Relaxed structures from a DFT study of H2O2 adsorbed on Mo(110), with half a layer of O in threefold hollows (2×1)

They can include metastable forms and reference structures, such as a clean host or a free molecule. Learned potentials proposed many of the starting structures, and made any amorphous part.

A slab (H2Mo64O10), relaxed in r2SCAN+rVV10 with the first 32 atoms held:
76
Lattice="10.8912 0 0 -3.6304 10.2683 0 0 0 25" pbc="T T F"
Mo 0.908 1.284 5
Mo 3.63 1.284 5
Mo 6.353 1.284 5
Mo 9.076 1.284 5
Mo 0 3.851 5
Mo 2.723 3.851 5
Mo 5.446 3.851 5
Mo 8.168 3.851 5
Mo -0.908 6.418 5
Mo 1.815 6.418 5
Mo 4.538 6.418 5
Mo 7.261 6.418 5
Mo -1.815 8.985 5
Mo 0.908 8.985 5
Mo 3.63 8.985 5
Mo 6.353 8.985 5
Mo 0 0 7.223
Mo 2.723 0 7.223
Mo 5.446 0 7.223
Mo 8.168 0 7.223
Mo -0.908 2.567 7.223
Mo 1.815 2.567 7.223
Mo 4.538 2.567 7.223
Mo 7.261 2.567 7.223
Mo -1.815 5.134 7.223
Mo 0.908 5.134 7.223
Mo 3.63 5.134 7.223
Mo 6.353 5.134 7.223
Mo -2.723 7.701 7.223
Mo 0 7.701 7.223
Mo 2.723 7.701 7.223
Mo 5.446 7.701 7.223
Mo 3.611 1.3 9.44
Mo 9.06 1.297 9.414
Mo 8.152 3.861 9.418
Mo 1.805 6.432 9.448
Mo 7.24 6.436 9.427
Mo 0.891 9.004 9.424
Mo 6.332 9.005 9.429
Mo 0.892 1.28 9.468
Mo 6.349 1.292 9.479
Mo -0.01 3.848 9.461
Mo 2.704 3.863 9.46
Mo 5.428 3.866 9.498
Mo -0.917 6.426 9.472
Mo 4.524 6.436 9.502
Mo -1.827 8.994 9.478
Mo 3.63 9.003 9.472
Mo 5.346 0.059 11.638
Mo 10.786 0.118 11.624
Mo 9.907 2.68 11.61
Mo 8.963 5.229 11.614
Mo 8.034 7.786 11.637
Mo 2.724 0.004 11.691
Mo 7.299 2.527 11.68
Mo 1.804 2.583 11.713
Mo 4.489 2.61 11.653
Mo 6.362 5.095 11.682
Mo 0.858 5.159 11.695
Mo 3.526 5.17 11.712
Mo 5.443 7.644 11.69
Mo -0.039 7.728 11.664
Mo 2.567 7.78 11.662
Mo 4.557 10.217 11.687
O 1.318 0.916 12.834
O 6.759 0.892 12.807
O 0.385 3.506 12.844
O 5.944 3.453 12.836
O -0.557 6.113 12.804
O 4.051 8.613 12.828
O -1.456 8.65 12.804
O 5.027 6.034 12.868
O 3.28 3.462 13.141
O 2.3 6.153 13.112
H 3.546 3.36 14.066
H 2.53 6.131 14.052

A slab (H2Mo64O10), relaxed in r2SCAN+rVV10 with the first 32 atoms held:
76
Lattice="10.8912 0 0 -3.6304 10.2683 0 0 0 25" pbc="T T F"
Mo 0.908 1.284 5
Mo 3.63 1.284 5
Mo 6.353 1.284 5
Mo 9.076 1.284 5
Mo 0 3.851 5
Mo 2.723 3.851 5
Mo 5.446 3.851 5
Mo 8.168 3.851 5
Mo -0.908 6.418 5
Mo 1.815 6.418 5
Mo 4.538 6.418 5
Mo 7.261 6.418 5
Mo -1.815 8.985 5
Mo 0.908 8.985 5
Mo 3.63 8.985 5
Mo 6.353 8.985 5
Mo 0 0 7.223
Mo 2.723 0 7.223
Mo 5.446 0 7.223
Mo 8.168 0 7.223
Mo -0.908 2.567 7.223
Mo 1.815 2.567 7.223
Mo 4.538 2.567 7.223
Mo 7.261 2.567 7.223
Mo -1.815 5.134 7.223
Mo 0.908 5.134 7.223
Mo 3.63 5.134 7.223
Mo 6.353 5.134 7.223
Mo -2.723 7.701 7.223
Mo 0 7.701 7.223
Mo 2.723 7.701 7.223
Mo 5.446 7.701 7.223
Mo 3.613 1.298 9.419
Mo 9.047 1.294 9.43
Mo 8.148 3.867 9.416
Mo 7.251 6.429 9.42
Mo 0.894 9 9.443
Mo 6.336 9.005 9.422
Mo 0.902 1.29 9.476
Mo 6.345 1.304 9.477
Mo -0.023 3.844 9.469
Mo 2.702 3.877 9.451
Mo 5.434 3.871 9.485
Mo -0.91 6.41 9.469
Mo 1.801 6.413 9.459
Mo 4.539 6.427 9.488
Mo -1.821 8.991 9.472
Mo 3.609 8.996 9.501
Mo 10.761 0.074 11.63
Mo 4.436 2.612 11.624
Mo 9.866 2.685 11.615
Mo 8.997 5.238 11.623
Mo 2.677 7.763 11.623
Mo 8.078 7.796 11.607
Mo 2.692 0.011 11.662
Mo 5.289 0.112 11.671
Mo 1.8 2.543 11.678
Mo 7.267 2.529 11.689
Mo 0.919 5.139 11.747
Mo 6.372 5.107 11.687
Mo 3.548 5.192 11.724
Mo -0.013 7.697 11.705
Mo 5.477 7.668 11.674
Mo 4.551 10.241 11.692
O 1.272 0.926 12.8
O 6.785 0.921 12.838
O 0.379 3.438 12.817
O 5.828 3.471 12.804
O 4.113 8.6 12.828
O -1.428 8.661 12.802
O -0.523 6.06 12.858
O 5.03 6.067 12.853
O 1.47 8.702 13.091
O 2.307 5.344 13.373
H 2.289 6.048 14.031
H 1.772 8.771 14.008

A slab (H2Mo64O10), relaxed in r2SCAN+rVV10 with the first 32 atoms held:
76
Lattice="10.8912 0 0 -3.6304 10.2683 0 0 0 25" pbc="T T F"
Mo 0.908 1.284 5
Mo 3.63 1.284 5
Mo 6.353 1.284 5
Mo 9.076 1.284 5
Mo 0 3.851 5
Mo 2.723 3.851 5
Mo 5.446 3.851 5
Mo 8.168 3.851 5
Mo -0.908 6.418 5
Mo 1.815 6.418 5
Mo 4.538 6.418 5
Mo 7.261 6.418 5
Mo -1.815 8.985 5
Mo 0.908 8.985 5
Mo 3.63 8.985 5
Mo 6.353 8.985 5
Mo 0 0 7.223
Mo 2.723 0 7.223
Mo 5.446 0 7.223
Mo 8.168 0 7.223
Mo -0.908 2.567 7.223
Mo 1.815 2.567 7.223
Mo 4.538 2.567 7.223
Mo 7.261 2.567 7.223
Mo -1.815 5.134 7.223
Mo 0.908 5.134 7.223
Mo 3.63 5.134 7.223
Mo 6.353 5.134 7.223
Mo -2.723 7.701 7.223
Mo 0 7.701 7.223
Mo 2.723 7.701 7.223
Mo 5.446 7.701 7.223
Mo 3.611 1.301 9.44
Mo 9.06 1.297 9.414
Mo 8.152 3.861 9.418
Mo 1.805 6.432 9.447
Mo 7.239 6.436 9.427
Mo 0.891 9.004 9.424
Mo 6.332 9.005 9.429
Mo 0.892 1.28 9.468
Mo 6.349 1.291 9.479
Mo -0.01 3.848 9.461
Mo 2.704 3.864 9.46
Mo 5.428 3.866 9.498
Mo -0.918 6.426 9.473
Mo 4.524 6.437 9.501
Mo -1.827 8.994 9.479
Mo 3.63 9.003 9.471
Mo 5.346 0.06 11.637
Mo 10.787 0.118 11.624
Mo 9.906 2.68 11.609
Mo 8.962 5.228 11.614
Mo 8.033 7.787 11.636
Mo 2.724 0.004 11.691
Mo 7.298 2.527 11.68
Mo 1.803 2.583 11.712
Mo 4.489 2.609 11.653
Mo 6.361 5.095 11.683
Mo 0.858 5.16 11.695
Mo 3.525 5.173 11.713
Mo 5.442 7.645 11.69
Mo -0.039 7.728 11.664
Mo 2.567 7.78 11.661
Mo 4.558 10.216 11.688
O 1.319 0.916 12.834
O 6.759 0.892 12.806
O 0.384 3.506 12.843
O 5.942 3.453 12.836
O -0.558 6.113 12.804
O -1.457 8.65 12.803
O 4.05 8.612 12.828
O 5.027 6.035 12.869
O 3.277 3.459 13.138
O 2.303 6.157 13.116
H 3.533 3.356 14.066
H 2.542 6.151 14.053

A slab (H2Mo64O10), relaxed in r2SCAN+rVV10 with the first 32 atoms held:
76
Lattice="10.8912 0 0 -3.6304 10.2683 0 0 0 25" pbc="T T F"
Mo 0.908 1.284 5
Mo 3.63 1.284 5
Mo 6.353 1.284 5
Mo 9.076 1.284 5
Mo 0 3.851 5
Mo 2.723 3.851 5
Mo 5.446 3.851 5
Mo 8.168 3.851 5
Mo -0.908 6.418 5
Mo 1.815 6.418 5
Mo 4.538 6.418 5
Mo 7.261 6.418 5
Mo -1.815 8.985 5
Mo 0.908 8.985 5
Mo 3.63 8.985 5
Mo 6.353 8.985 5
Mo 0 0 7.223
Mo 2.723 0 7.223
Mo 5.446 0 7.223
Mo 8.168 0 7.223
Mo -0.908 2.567 7.223
Mo 1.815 2.567 7.223
Mo 4.538 2.567 7.223
Mo 7.261 2.567 7.223
Mo -1.815 5.134 7.223
Mo 0.908 5.134 7.223
Mo 3.63 5.134 7.223
Mo 6.353 5.134 7.223
Mo -2.723 7.701 7.223
Mo 0 7.701 7.223
Mo 2.723 7.701 7.223
Mo 5.446 7.701 7.223
Mo 3.614 1.303 9.424
Mo 9.054 1.303 9.429
Mo 2.703 3.868 9.44
Mo 8.152 3.864 9.414
Mo 7.245 6.428 9.418
Mo 0.897 9 9.447
Mo 6.332 9.003 9.427
Mo 0.896 1.293 9.479
Mo 6.353 1.302 9.472
Mo -0.016 3.847 9.468
Mo 5.442 3.859 9.479
Mo -0.918 6.415 9.461
Mo 1.796 6.431 9.46
Mo 4.52 6.433 9.499
Mo -1.825 8.993 9.473
Mo 3.616 9.004 9.501
Mo 10.756 0.085 11.636
Mo 4.438 2.628 11.637
Mo 9.879 2.686 11.624
Mo 8.999 5.247 11.61
Mo 8.054 7.797 11.614
Mo 2.684 0.027 11.664
Mo 5.29 0.078 11.66
Mo 7.28 2.515 11.687
Mo 1.816 2.571 11.691
Mo 6.391 5.095 11.68
Mo 0.896 5.15 11.713
Mo 3.581 5.176 11.653
Mo -0.05 7.727 11.695
Mo 2.618 7.74 11.713
Mo 5.454 7.662 11.683
Mo 4.535 10.212 11.689
O 1.266 0.949 12.803
O 6.774 0.912 12.827
O 0.411 3.483 12.835
O 5.851 3.459 12.807
O 5.035 6.02 12.836
O -0.523 6.073 12.843
O -1.465 8.68 12.804
O 4.12 8.602 12.869
O 2.37 6.029 13.138
O 1.396 8.724 13.115
H 2.625 5.93 14.066
H 1.635 8.719 14.053

A slab (H2Mo64O10), relaxed in r2SCAN+rVV10 with the first 32 atoms held:
76
Lattice="10.8912 0 0 -3.6304 10.2683 0 0 0 25" pbc="T T F"
Mo 0.908 1.284 5
Mo 3.63 1.284 5
Mo 6.353 1.284 5
Mo 9.076 1.284 5
Mo 0 3.851 5
Mo 2.723 3.851 5
Mo 5.446 3.851 5
Mo 8.168 3.851 5
Mo -0.908 6.418 5
Mo 1.815 6.418 5
Mo 4.538 6.418 5
Mo 7.261 6.418 5
Mo -1.815 8.985 5
Mo 0.908 8.985 5
Mo 3.63 8.985 5
Mo 6.353 8.985 5
Mo 0 0 7.223
Mo 2.723 0 7.223
Mo 5.446 0 7.223
Mo 8.168 0 7.223
Mo -0.908 2.567 7.223
Mo 1.815 2.567 7.223
Mo 4.538 2.567 7.223
Mo 7.261 2.567 7.223
Mo -1.815 5.134 7.223
Mo 0.908 5.134 7.223
Mo 3.63 5.134 7.223
Mo 6.353 5.134 7.223
Mo -2.723 7.701 7.223
Mo 0 7.701 7.223
Mo 2.723 7.701 7.223
Mo 5.446 7.701 7.223
Mo 3.609 1.304 9.429
Mo 9.06 1.302 9.424
Mo 2.707 3.864 9.414
Mo 8.148 3.867 9.44
Mo 1.799 6.428 9.418
Mo 0.886 9.002 9.427
Mo 6.343 8.999 9.447
Mo 0.907 1.301 9.471
Mo 6.341 1.293 9.479
Mo 5.429 3.847 9.469
Mo -0.004 3.858 9.479
Mo -0.926 6.433 9.499
Mo 4.528 6.415 9.461
Mo 7.242 6.43 9.459
Mo -1.83 9.004 9.501
Mo 3.62 8.993 9.472
Mo 5.309 0.085 11.636
Mo 9.884 2.627 11.637
Mo 4.433 2.685 11.624
Mo 3.552 5.247 11.61
Mo 2.608 7.795 11.614
Mo 8.129 0.026 11.664
Mo 10.735 0.078 11.66
Mo 1.834 2.515 11.688
Mo 7.262 2.571 11.692
Mo 0.944 5.094 11.68
Mo 6.341 5.149 11.713
Mo 9.026 5.176 11.653
Mo 0.009 7.662 11.683
Mo 5.395 7.726 11.695
Mo 8.063 7.74 11.713
Mo -0.911 10.211 11.69
O 1.327 0.911 12.828
O 6.711 0.948 12.804
O 0.406 3.459 12.806
O 5.856 3.483 12.834
O -0.411 6.019 12.836
O 4.921 6.072 12.843
O 3.98 8.68 12.804
O -1.326 8.602 12.869
O 7.817 6.028 13.138
O 6.84 8.724 13.115
H 8.076 5.934 14.065
H 7.073 8.72 14.054

A slab (H2Mo64O10), relaxed in rev-vdW-DF2 with the first 32 atoms held:
76
Lattice="10.9054 0 0 -3.6351 10.2817 0 0 0 25.0325" pbc="T T F"
Mo 0.909 1.286 5.006
Mo 3.635 1.286 5.006
Mo 6.361 1.286 5.006
Mo 9.088 1.286 5.006
Mo 0 3.856 5.006
Mo 2.727 3.856 5.006
Mo 5.453 3.856 5.006
Mo 8.179 3.856 5.006
Mo -0.909 6.426 5.006
Mo 1.817 6.426 5.006
Mo 4.544 6.426 5.006
Mo 7.27 6.426 5.006
Mo -1.817 8.997 5.006
Mo 0.909 8.997 5.006
Mo 3.635 8.997 5.006
Mo 6.361 8.997 5.006
Mo 0 0 7.232
Mo 2.727 0 7.232
Mo 5.453 0 7.232
Mo 8.179 0 7.232
Mo -0.909 2.57 7.232
Mo 1.817 2.57 7.232
Mo 4.544 2.57 7.232
Mo 7.27 2.57 7.232
Mo -1.817 5.141 7.232
Mo 0.909 5.141 7.232
Mo 3.635 5.141 7.232
Mo 6.361 5.141 7.232
Mo -2.727 7.711 7.232
Mo 0 7.711 7.232
Mo 2.727 7.711 7.232
Mo 5.453 7.711 7.232
Mo 3.616 1.311 9.434
Mo 9.068 1.3 9.439
Mo 2.703 3.874 9.446
Mo 8.159 3.863 9.435
Mo 1.795 6.439 9.441
Mo 7.256 6.448 9.448
Mo 0.89 9.014 9.438
Mo 6.352 9.007 9.444
Mo 0.902 1.296 9.495
Mo 6.354 1.291 9.495
Mo -0.012 3.865 9.502
Mo 5.45 3.865 9.495
Mo -0.924 6.443 9.501
Mo 4.537 6.431 9.497
Mo -1.82 9.01 9.493
Mo 3.627 9.004 9.493
Mo 5.34 0.092 11.64
Mo 10.793 0.074 11.638
Mo 4.426 2.652 11.646
Mo 8.977 5.202 11.628
Mo 2.596 7.794 11.647
Mo 1.825 2.546 11.712
Mo 7.277 2.543 11.703
Mo 9.883 2.65 11.652
Mo 0.916 5.117 11.717
Mo 6.362 5.112 11.693
Mo 3.511 5.232 11.653
Mo 0.001 7.685 11.697
Mo 5.428 7.687 11.683
Mo 8.026 7.764 11.722
Mo -0.899 10.259 11.693
Mo 4.553 10.256 11.706
O 1.308 0.911 12.83
O 6.763 0.916 12.835
O 0.395 3.484 12.843
O 5.851 3.483 12.835
O -0.522 6.055 12.843
O 4.03 8.625 12.834
O 4.961 6.059 12.862
O -1.344 8.665 12.864
O 7.675 7.345 13.959
O 7.409 5.927 14.365
H 6.422 5.975 14.42
H -2.339 7.505 14.356

A slab (H2Mo64O10), relaxed in vdW-DF2 with the first 32 atoms held:
76
Lattice="11.1831 0 0 -3.7277 10.5435 0 0 0 25.67" pbc="T T F"
Mo 0.932 1.318 5.134
Mo 3.727 1.318 5.134
Mo 6.523 1.318 5.134
Mo 9.319 1.318 5.134
Mo 0 3.954 5.134
Mo 2.796 3.954 5.134
Mo 5.592 3.954 5.134
Mo 8.387 3.954 5.134
Mo -0.932 6.59 5.134
Mo 1.864 6.59 5.134
Mo 4.66 6.59 5.134
Mo 7.456 6.59 5.134
Mo -1.864 9.226 5.134
Mo 0.932 9.226 5.134
Mo 3.727 9.226 5.134
Mo 6.523 9.226 5.134
Mo 0 0 7.417
Mo 2.796 0 7.417
Mo 5.592 0 7.417
Mo 8.387 0 7.417
Mo -0.932 2.636 7.417
Mo 1.864 2.636 7.417
Mo 4.66 2.636 7.417
Mo 7.456 2.636 7.417
Mo -1.864 5.272 7.417
Mo 0.932 5.272 7.417
Mo 3.727 5.272 7.417
Mo 6.523 5.272 7.417
Mo -2.796 7.907 7.417
Mo 0 7.907 7.417
Mo 2.796 7.907 7.417
Mo 5.592 7.907 7.417
Mo 0.931 1.338 9.728
Mo 3.704 1.341 9.678
Mo 6.515 1.327 9.733
Mo 9.301 1.339 9.673
Mo -0.006 3.965 9.736
Mo 2.777 3.97 9.662
Mo 5.578 3.95 9.723
Mo 8.366 3.972 9.695
Mo 1.845 6.602 9.667
Mo 4.654 6.588 9.718
Mo 7.436 6.603 9.714
Mo 0.909 9.246 9.676
Mo 3.721 9.233 9.725
Mo 6.516 9.242 9.703
Mo -0.952 6.607 9.755
Mo -1.88 9.245 9.762
Mo 5.432 0.093 11.947
Mo 4.533 2.762 11.933
Mo 3.626 5.385 11.919
Mo 2.655 8.008 11.922
Mo 8.354 0.019 11.972
Mo 10.998 0.095 11.98
Mo 1.897 2.58 11.998
Mo 7.467 2.633 12.005
Mo 10.137 2.692 11.955
Mo 0.983 5.222 11.99
Mo 6.517 5.278 12.025
Mo 9.259 5.316 11.965
Mo 0.025 7.861 11.993
Mo 5.546 7.922 12.002
Mo 8.266 7.936 12.029
Mo -0.921 10.482 12.002
O 1.378 0.935 13.148
O 6.893 0.962 13.123
O 0.416 3.541 13.128
O 4.083 8.897 13.118
O 6.009 3.562 13.154
O -0.405 6.175 13.158
O 5.04 6.223 13.158
O -1.348 8.829 13.186
O 8.032 6.173 13.511
O 7.045 8.981 13.476
H 8.289 6.077 14.447
H 7.316 8.984 14.413

A slab (H2Mo64O10), relaxed in RPBE with the first 32 atoms held:
76
Lattice="10.9969 0 0 -3.6656 10.3679 0 0 0 25.2425" pbc="T T F"
Mo 0.917 1.297 5.048
Mo 3.665 1.297 5.048
Mo 6.415 1.297 5.048
Mo 9.164 1.297 5.048
Mo 0 3.888 5.048
Mo 2.749 3.888 5.048
Mo 5.499 3.888 5.048
Mo 8.247 3.888 5.048
Mo -0.917 6.48 5.048
Mo 1.833 6.48 5.048
Mo 4.582 6.48 5.048
Mo 7.331 6.48 5.048
Mo -1.833 9.072 5.048
Mo 0.917 9.072 5.048
Mo 3.665 9.072 5.048
Mo 6.415 9.072 5.048
Mo 0 0 7.293
Mo 2.749 0 7.293
Mo 5.499 0 7.293
Mo 8.247 0 7.293
Mo -0.917 2.592 7.293
Mo 1.833 2.592 7.293
Mo 4.582 2.592 7.293
Mo 7.331 2.592 7.293
Mo -1.833 5.184 7.293
Mo 0.917 5.184 7.293
Mo 3.665 5.184 7.293
Mo 6.415 5.184 7.293
Mo -2.749 7.776 7.293
Mo 0 7.776 7.293
Mo 2.749 7.776 7.293
Mo 5.499 7.776 7.293
Mo 3.647 1.321 9.515
Mo 9.143 1.312 9.519
Mo 2.726 3.906 9.523
Mo 8.228 3.9 9.52
Mo 1.81 6.494 9.519
Mo 7.316 6.501 9.532
Mo 0.896 9.09 9.518
Mo 6.406 9.082 9.53
Mo 0.91 1.307 9.574
Mo 6.409 1.303 9.575
Mo -0.01 3.896 9.579
Mo 5.496 3.898 9.575
Mo -0.931 6.497 9.583
Mo 4.576 6.486 9.576
Mo -1.837 9.082 9.582
Mo 3.66 9.08 9.573
Mo 5.39 0.092 11.731
Mo 10.886 0.087 11.725
Mo 4.466 2.676 11.736
Mo 9.967 2.674 11.742
Mo 3.543 5.27 11.739
Mo 9.049 5.262 11.733
Mo 2.622 7.862 11.734
Mo 1.84 2.562 11.807
Mo 7.341 2.559 11.804
Mo 6.411 5.145 11.793
Mo 0.923 5.153 11.808
Mo 0.008 7.747 11.797
Mo 5.482 7.743 11.787
Mo 8.107 7.823 11.824
Mo -0.903 10.342 11.792
Mo 4.592 10.337 11.803
O 1.327 0.912 12.938
O 6.823 0.916 12.941
O 0.401 3.507 12.946
O 5.903 3.503 12.941
O -0.507 6.102 12.945
O 4.07 8.689 12.938
O 4.995 6.098 12.953
O -1.348 8.735 12.971
O 7.582 7.684 14.222
H -2.554 8.023 14.557
O 7.512 6.366 14.93
H 6.538 6.303 15.01

A slab (H2Mo64O10), relaxed in rev-vdW-DF2 with the first 32 atoms held:
76
Lattice="10.9054 0 0 -3.6351 10.2817 0 0 0 25.0325" pbc="T T F"
Mo 0.909 1.286 5.006
Mo 3.635 1.286 5.006
Mo 6.361 1.286 5.006
Mo 9.088 1.286 5.006
Mo 0 3.856 5.006
Mo 2.727 3.856 5.006
Mo 5.453 3.856 5.006
Mo 8.179 3.856 5.006
Mo -0.909 6.426 5.006
Mo 1.817 6.426 5.006
Mo 4.544 6.426 5.006
Mo 7.27 6.426 5.006
Mo -1.817 8.997 5.006
Mo 0.909 8.997 5.006
Mo 3.635 8.997 5.006
Mo 6.361 8.997 5.006
Mo 0 0 7.232
Mo 2.727 0 7.232
Mo 5.453 0 7.232
Mo 8.179 0 7.232
Mo -0.909 2.57 7.232
Mo 1.817 2.57 7.232
Mo 4.544 2.57 7.232
Mo 7.27 2.57 7.232
Mo -1.817 5.141 7.232
Mo 0.909 5.141 7.232
Mo 3.635 5.141 7.232
Mo 6.361 5.141 7.232
Mo -2.727 7.711 7.232
Mo 0 7.711 7.232
Mo 2.727 7.711 7.232
Mo 5.453 7.711 7.232
Mo 9.064 1.3 9.428
Mo 2.703 3.872 9.445
Mo 8.16 3.874 9.436
Mo 7.247 6.441 9.428
Mo 0.885 9.013 9.445
Mo 6.343 9.015 9.436
Mo 0.899 1.292 9.489
Mo 3.627 1.304 9.468
Mo 6.344 1.299 9.513
Mo -0.02 3.857 9.472
Mo 5.443 3.874 9.491
Mo -0.918 6.433 9.489
Mo 1.809 6.445 9.468
Mo 4.527 6.44 9.513
Mo -1.838 8.998 9.472
Mo 3.625 9.015 9.491
Mo 10.797 0.114 11.64
Mo 9.875 2.686 11.631
Mo 8.98 5.255 11.64
Mo 8.058 7.827 11.631
Mo 2.693 0.024 11.711
Mo 5.392 0.003 11.682
Mo 7.279 2.531 11.696
Mo 1.751 2.603 11.678
Mo 4.384 2.708 11.704
Mo 3.574 5.144 11.682
Mo 6.379 5.107 11.688
Mo 0.875 5.165 11.712
Mo -0.067 7.744 11.679
Mo 5.461 7.672 11.696
Mo 2.566 7.85 11.703
Mo 4.562 10.248 11.689
O 6.829 0.894 12.85
O 1.281 0.969 12.838
O 5.011 6.034 12.85
O -0.537 6.11 12.839
O 0.384 3.511 12.861
O 5.918 3.487 12.862
O 4.1 8.627 12.863
O -1.435 8.652 12.861
O 4.154 0.96 13.101
O 2.337 6.102 13.102
H 4.339 0.915 14.061
H 2.523 6.056 14.061

A slab (H2Mo64O10), relaxed in vdW-DF2 with the first 32 atoms held:
76
Lattice="11.1831 0 0 -3.7277 10.5435 0 0 0 25.67" pbc="T T F"
Mo 0.932 1.318 5.134
Mo 3.727 1.318 5.134
Mo 6.523 1.318 5.134
Mo 9.319 1.318 5.134
Mo 0 3.954 5.134
Mo 2.796 3.954 5.134
Mo 5.592 3.954 5.134
Mo 8.387 3.954 5.134
Mo -0.932 6.59 5.134
Mo 1.864 6.59 5.134
Mo 4.66 6.59 5.134
Mo 7.456 6.59 5.134
Mo -1.864 9.226 5.134
Mo 0.932 9.226 5.134
Mo 3.727 9.226 5.134
Mo 6.523 9.226 5.134
Mo 0 0 7.417
Mo 2.796 0 7.417
Mo 5.592 0 7.417
Mo 8.387 0 7.417
Mo -0.932 2.636 7.417
Mo 1.864 2.636 7.417
Mo 4.66 2.636 7.417
Mo 7.456 2.636 7.417
Mo -1.864 5.272 7.417
Mo 0.932 5.272 7.417
Mo 3.727 5.272 7.417
Mo 6.523 5.272 7.417
Mo -2.796 7.907 7.417
Mo 0 7.907 7.417
Mo 2.796 7.907 7.417
Mo 5.592 7.907 7.417
Mo 0.926 1.325 9.732
Mo 3.723 1.338 9.716
Mo 9.296 1.333 9.667
Mo -0.017 3.956 9.716
Mo 2.772 3.971 9.685
Mo 5.582 3.973 9.738
Mo 8.369 3.974 9.674
Mo -0.938 6.597 9.732
Mo 1.859 6.609 9.716
Mo 7.433 6.605 9.667
Mo -1.881 9.228 9.715
Mo 0.908 9.243 9.684
Mo 3.718 9.245 9.739
Mo 6.505 9.246 9.674
Mo 6.511 1.331 9.758
Mo 4.647 6.603 9.757
Mo 11.061 0.113 11.936
Mo 10.109 2.754 11.924
Mo 9.197 5.385 11.936
Mo 8.244 8.025 11.924
Mo 2.771 0.008 12.007
Mo 7.485 2.585 11.997
Mo 1.806 2.659 11.976
Mo 4.471 2.799 12.009
Mo 6.567 5.228 11.99
Mo 0.907 5.28 12.008
Mo 3.659 5.254 11.985
Mo -0.059 7.931 11.977
Mo 5.621 7.856 11.997
Mo 2.607 8.071 12.008
Mo 1.796 10.525 11.985
Mo 4.704 10.499 11.991
O 7.009 0.907 13.143
O 1.309 0.981 13.133
O 5.145 6.178 13.143
O -0.555 6.253 13.133
O 0.386 3.583 13.159
O 6.079 3.566 13.16
O 4.215 8.838 13.161
O -1.479 8.855 13.159
O 4.272 0.984 13.438
O 2.409 6.257 13.439
H 4.456 0.948 14.395
H 2.594 6.22 14.395

A slab (H2Mo64O10), relaxed in RPBE with the first 32 atoms held:
76
Lattice="10.9969 0 0 -3.6656 10.3679 0 0 0 25.2425" pbc="T T F"
Mo 0.917 1.297 5.048
Mo 3.665 1.297 5.048
Mo 6.415 1.297 5.048
Mo 9.164 1.297 5.048
Mo 0 3.888 5.048
Mo 2.749 3.888 5.048
Mo 5.499 3.888 5.048
Mo 8.247 3.888 5.048
Mo -0.917 6.48 5.048
Mo 1.833 6.48 5.048
Mo 4.582 6.48 5.048
Mo 7.331 6.48 5.048
Mo -1.833 9.072 5.048
Mo 0.917 9.072 5.048
Mo 3.665 9.072 5.048
Mo 6.415 9.072 5.048
Mo 0 0 7.293
Mo 2.749 0 7.293
Mo 5.499 0 7.293
Mo 8.247 0 7.293
Mo -0.917 2.592 7.293
Mo 1.833 2.592 7.293
Mo 4.582 2.592 7.293
Mo 7.331 2.592 7.293
Mo -1.833 5.184 7.293
Mo 0.917 5.184 7.293
Mo 3.665 5.184 7.293
Mo 6.415 5.184 7.293
Mo -2.749 7.776 7.293
Mo 0 7.776 7.293
Mo 2.749 7.776 7.293
Mo 5.499 7.776 7.293
Mo 9.14 1.311 9.506
Mo 2.726 3.904 9.529
Mo 8.229 3.906 9.513
Mo 7.308 6.495 9.506
Mo 0.893 9.088 9.529
Mo 6.396 9.09 9.513
Mo 0.908 1.303 9.569
Mo 3.658 1.315 9.553
Mo 6.399 1.309 9.595
Mo -0.019 3.889 9.552
Mo 5.489 3.906 9.573
Mo -0.925 6.487 9.569
Mo 1.825 6.499 9.553
Mo 4.567 6.493 9.594
Mo -1.852 9.073 9.552
Mo 3.656 9.09 9.573
Mo 10.89 0.115 11.728
Mo 9.961 2.71 11.718
Mo 9.057 5.299 11.728
Mo 8.128 7.894 11.718
Mo 2.713 0.011 11.813
Mo 7.344 2.549 11.792
Mo 1.766 2.614 11.777
Mo 4.423 2.74 11.799
Mo 6.435 5.148 11.783
Mo 0.881 5.196 11.814
Mo 3.605 5.182 11.783
Mo 5.511 7.733 11.792
Mo -0.068 7.798 11.778
Mo 2.591 7.924 11.798
Mo 4.603 10.331 11.784
Mo 1.773 10.365 11.783
O 1.29 0.962 12.944
O -0.543 6.146 12.944
O 6.898 0.898 12.954
O 0.39 3.524 12.969
O 5.979 3.514 12.967
O 5.065 6.081 12.954
O -1.444 8.708 12.969
O 4.146 8.697 12.968
O 4.193 0.952 13.225
O 2.361 6.137 13.225
H 4.385 0.895 14.178
H 2.554 6.079 14.179
